Relaxed structures: Ag(001) on YTaO4(010) (M′-fergusonite structure)

The metal film is strained to fit the substrate, and the learned potential PET-MAD placed it. DFT then relaxed the substrate's upper half and the film's two nearest planes, with the rest of the film rigid.

The substrate's slab alone (64 O, 16 Ta and 16 Y atoms), relaxed in r2SCAN+rVV10:
96
Lattice="-10.5824 0 0 -4.1481 -10.1411 0 0 0 29.3544" pbc="T T F"
O -12.017 -8.698 5.5
O -6.726 -8.698 5.5
O -10.079 -6.514 5.5
O -4.788 -6.514 5.5
O -7.297 -3.627 5.5
O -2.006 -3.627 5.5
O -10.65 -1.444 5.5
O -5.359 -1.444 5.5
Y -8.688 -5.071 6.436
Y -3.397 -5.071 6.436
Y -9.26 0 6.436
Y -3.968 0 6.436
Ta -11.048 -7.606 6.614
Ta -5.757 -7.606 6.614
Ta -6.328 -2.535 6.614
Ta -1.037 -2.535 6.614
O -9.656 -8.823 7.355
O -4.365 -8.823 7.355
O -12.44 -6.388 7.354
O -7.149 -6.388 7.354
O -10.227 -3.753 7.355
O -4.936 -3.753 7.355
O -7.72 -1.318 7.354
O -2.429 -1.318 7.354
O -12.284 -8.773 8.156
O -6.993 -8.773 8.156
O -9.812 -6.439 8.155
O -4.52 -6.439 8.155
O -7.564 -3.702 8.156
O -2.273 -3.702 8.156
O -10.383 -1.368 8.155
O -5.092 -1.368 8.155
Ta -8.402 -7.606 8.85
Ta -3.111 -7.606 8.85
Ta -8.974 -2.535 8.85
Ta -3.683 -2.535 8.85
Y -11.334 -5.071 9.198
Y -6.042 -5.071 9.198
Y -6.614 0 9.198
Y -1.323 0 9.198
O -9.065 -8.864 10.042
O -3.773 -8.864 10.042
O -13.031 -6.348 10.042
O -7.74 -6.348 10.042
O -9.636 -3.793 10.042
O -4.345 -3.793 10.042
O -8.311 -1.277 10.042
O -3.02 -1.277 10.042
O -11.729 -8.867 10.966
O -6.438 -8.867 10.966
O -10.368 -6.344 10.966
O -5.076 -6.344 10.966
O -7.009 -3.797 10.966
O -1.718 -3.797 10.966
O -10.939 -1.274 10.966
O -5.648 -1.274 10.966
Y -8.688 -5.071 11.794
Y -3.397 -5.071 11.794
Y -9.26 0 11.794
Y -3.969 0 11.794
Ta -11.048 -7.606 12.148
Ta -5.757 -7.606 12.148
Ta -6.329 -2.535 12.148
Ta -1.037 -2.535 12.148
O -9.636 -8.773 12.835
O -4.345 -8.773 12.835
O -12.46 -6.439 12.835
O -7.169 -6.439 12.835
O -10.208 -3.703 12.835
O -4.917 -3.703 12.835
O -7.741 -1.368 12.835
O -2.449 -1.368 12.835
O -12.299 -8.821 13.648
O -7.008 -8.821 13.648
O -9.797 -6.391 13.648
O -4.506 -6.391 13.648
O -7.579 -3.75 13.648
O -2.288 -3.75 13.648
O -10.369 -1.321 13.648
O -5.078 -1.321 13.648
Ta -8.403 -7.606 14.384
Ta -3.112 -7.606 14.384
Ta -8.974 -2.536 14.384
Ta -3.683 -2.536 14.384
Y -11.334 -5.071 14.562
Y -6.043 -5.071 14.562
Y -6.615 0 14.562
Y -1.323 0 14.562
O -9.371 -8.7 15.496
O -4.08 -8.7 15.496
O -12.726 -6.513 15.496
O -7.434 -6.513 15.496
O -9.943 -3.629 15.496
O -4.652 -3.629 15.496
O -8.006 -1.442 15.496
O -2.715 -1.442 15.496

The strained film alone (48 Ag atoms), relaxed in r2SCAN+rVV10:
48
Lattice="-10.5824 0 0 -4.1481 -10.1411 0 0 0 29.3544" pbc="T T F"
Ag -11.062 -10.137 17.932
Ag -4.543 -9.292 17.932
Ag -8.607 -8.447 17.932
Ag -12.67 -7.602 17.932
Ag -6.152 -6.757 17.932
Ag -10.215 -5.912 17.932
Ag -3.696 -5.067 17.932
Ag -7.76 -4.221 17.932
Ag -11.824 -3.376 17.932
Ag -5.305 -2.531 17.932
Ag -9.369 -1.686 17.932
Ag -2.85 -0.841 17.932
Ag -13.093 -9.714 19.822
Ag -6.574 -8.869 19.822
Ag -10.638 -8.024 19.822
Ag -4.119 -7.179 19.822
Ag -8.183 -6.334 19.822
Ag -12.246 -5.489 19.822
Ag -5.728 -4.644 19.822
Ag -9.791 -3.798 19.822
Ag -3.273 -2.953 19.822
Ag -7.336 -2.108 19.822
Ag -0.818 -1.263 19.822
Ag -4.881 -0.418 19.822
Ag -11.059 -10.134 21.756
Ag -4.54 -9.289 21.756
Ag -8.604 -8.444 21.756
Ag -12.667 -7.599 21.756
Ag -6.149 -6.753 21.756
Ag -10.212 -5.908 21.756
Ag -3.693 -5.063 21.756
Ag -7.757 -4.218 21.756
Ag -11.821 -3.373 21.756
Ag -5.302 -2.528 21.756
Ag -9.366 -1.683 21.756
Ag -2.847 -0.838 21.756
Ag -13.091 -9.711 23.793
Ag -6.572 -8.866 23.793
Ag -10.636 -8.021 23.793
Ag -4.117 -7.176 23.793
Ag -8.181 -6.331 23.793
Ag -12.244 -5.486 23.793
Ag -5.725 -4.641 23.793
Ag -9.789 -3.796 23.793
Ag -3.27 -2.951 23.793
Ag -7.334 -2.106 23.793
Ag -0.815 -1.26 23.793
Ag -4.879 -0.415 23.793
